Relaxed structures: Zr2VFe3

In Zr2VFe3, one Fe atom in 12 was replaced by Mn, Cu or Pt. All runs used one cell of 24 atoms, in which the atoms and the lattice relaxed.

Zr2VFe3 (R-3m), spin-polarized, relaxed in PBEsol:
{"group": "R-3m", "cell": {"a": 5.048, "c": 11.41}, "sites": [["Fe", "9d", 0, 0.5, 0.5], ["V", "3a", 0, 0, 0], ["Zr", "6c", 0, 0, 0.374]]}

Mn substituting for Fe in Zr2VFe3 (R-3m), 1 in 12, spin-polarized, relaxed in PBEsol:
{"group": "C2/m", "cell": {"a": 9.62, "b": 10.097, "c": 6.963, "beta": 93.89}, "sites": [["Fe", "2a", 0, 0, 0], ["Fe", "4f", 0.25, 0.25, 0.5], ["Fe", "8j", 0.1244, 0.1254, 0.7494], ["Fe", "8j", 0.1245, 0.3749, 0.7503], ["Mn", "2b", 0, 0.5, 0], ["V", "4h", 0, 0.2498, 0.5], ["V", "4i", 0.248, 0, 0.9982], ["Zr", "4i", 0.1239, 0, 0.3741], ["Zr", "4i", 0.125, 0.5, 0.3756], ["Zr", "8j", 0.1263, 0.2498, 0.1262]]}

Cu substituting for Fe in Zr2VFe3 (R-3m), 1 in 12, spin-polarized, relaxed in PBEsol:
{"group": "C2/m", "cell": {"a": 9.672, "b": 10.07, "c": 6.935, "beta": 94.98}, "sites": [["Cu", "2b", 0, 0.5, 0], ["Fe", "2a", 0, 0, 0], ["Fe", "4f", 0.25, 0.25, 0.5], ["Fe", "8j", 0.1261, 0.1254, 0.7498], ["Fe", "8j", 0.1263, 0.3753, 0.75], ["V", "4h", 0, 0.2514, 0.5], ["V", "4i", 0.2419, 0, 0.0008], ["Zr", "4i", 0.1216, 0, 0.3754], ["Zr", "4i", 0.1239, 0.5, 0.378], ["Zr", "8j", 0.1267, 0.2495, 0.1258]]}

Pt substituting for Fe in Zr2VFe3 (R-3m), 1 in 12, spin-polarized, relaxed in PBEsol:
{"group": "C2/m", "cell": {"a": 9.723, "b": 10.095, "c": 6.972, "beta": 94.85}, "sites": [["Fe", "2a", 0, 0, 0], ["Fe", "4f", 0.25, 0.25, 0.5], ["Fe", "8j", 0.1251, 0.1259, 0.7493], ["Fe", "8j", 0.1287, 0.3749, 0.7447], ["Pt", "2b", 0, 0.5, 0], ["V", "4h", 0, 0.2509, 0.5], ["V", "4i", 0.2387, 0, 0.9976], ["Zr", "4i", 0.1206, 0, 0.3744], ["Zr", "4i", 0.1269, 0.5, 0.3814], ["Zr", "8j", 0.127, 0.249, 0.1269]]}
